Relaxed structures from a DFT study of the aqueous oxidation of the Si-Si bond of Si(BH3⁻)(SiH3)(OH)-SiH3 (a cluster model of silicon with boron) by HO2⁻; 3 further explicit waters

They can include metastable forms and fragments. Learned potentials proposed many of the starting structures.

The reactants' complex (1 B, 17 H, 6 O and 3 Si atoms, charge -2, singlet), relaxed in B3LYP-D4 in a continuum of water:
27
pbc="F F F"
B 1.041 -0.265 -2.145
Si -0.622 -0.314 -1.019
O -0.673 0.764 0.289
Si -1.035 -2.469 -0.128
Si -2.603 0.135 -2.216
O 2.349 -0.077 1.133
O 1.666 1.204 1.333
O -1.686 0.05 2.758
O 0.793 0.888 3.794
O 2.395 2.588 -0.827
H 0.898 -1.088 -3.056
H 1.191 0.866 -2.627
H 2.038 -0.578 -1.477
H 0.238 0.962 0.7
H -1.101 -3.501 -1.207
H 0.048 -2.912 0.803
H -2.311 -2.596 0.639
H -3.829 0.156 -1.363
H -2.569 1.451 -2.923
H -2.839 -0.899 -3.267
H 2.225 -0.248 0.175
H -0.865 0.284 3.246
H -1.449 0.278 1.829
H 1.337 0.19 4.187
H 1.167 1.021 2.864
H 2.152 2.116 0.022
H 2.044 1.993 -1.514

The products' complex (1 B, 17 H, 6 O and 3 Si atoms, charge -2, singlet), relaxed in B3LYP-D4 in a continuum of water:
27
pbc="F F F"
B -0.939 0.017 2.461
Si -0.085 -0.282 0.683
O -1.055 -0.536 -0.604
Si 1.55 -2.024 0.689
Si 1.505 2.348 1.079
O -1.688 1.668 -1.947
O 0.915 1.062 0.249
O 1.677 0.812 -2.451
O -3.525 -1.215 0.005
O -0.052 -1.363 -2.842
H -1.494 -1.03 2.827
H -0.067 0.333 3.286
H -1.779 0.927 2.372
H -3.593 -1.08 0.961
H 0.973 -3.378 0.965
H 2.601 -1.834 1.739
H 2.308 -2.18 -0.594
H 0.417 3.171 1.665
H 2.413 1.921 2.175
H 2.275 3.186 0.125
H -1.451 0.848 -1.418
H 1.14 0.026 -2.698
H 1.448 0.948 -1.506
H -0.856 1.917 -2.376
H -2.574 -0.955 -0.215
H -0.454 -1.098 -1.944
H 0.389 -2.211 -2.686

An intermediate (1 B, 17 H, 6 O and 3 Si atoms, charge -2, singlet), relaxed in B3LYP-D4 in a continuum of water:
27
pbc="F F F"
B -1.455 1.91 1.454
Si 0.023 1.053 0.389
O -0.488 0.895 -1.245
Si 1.998 2.348 0.239
Si 0.872 -0.921 1.369
O 1.046 -3.332 -0.308
O 0.455 -2.001 -0.373
O -3.098 0.167 -1.136
O -2.207 -2.487 -0.592
O 1.244 -0.819 -2.554
H -2.428 1.139 1.48
H -1.066 2.124 2.608
H -1.777 2.974 0.91
H 0.113 0.377 -1.829
H 2.703 2.517 1.545
H 1.747 3.736 -0.264
H 3.013 1.771 -0.698
H 1.256 -0.132 2.657
H -0.026 -1.899 2.059
H 2.256 -1.467 1.139
H -1.232 -2.313 -0.505
H -2.157 0.44 -1.29
H -3.28 0.526 -0.251
H 1.908 -3.153 0.117
H -2.589 -1.603 -0.777
H 2.152 -0.508 -2.42
H 1.019 -1.343 -1.72
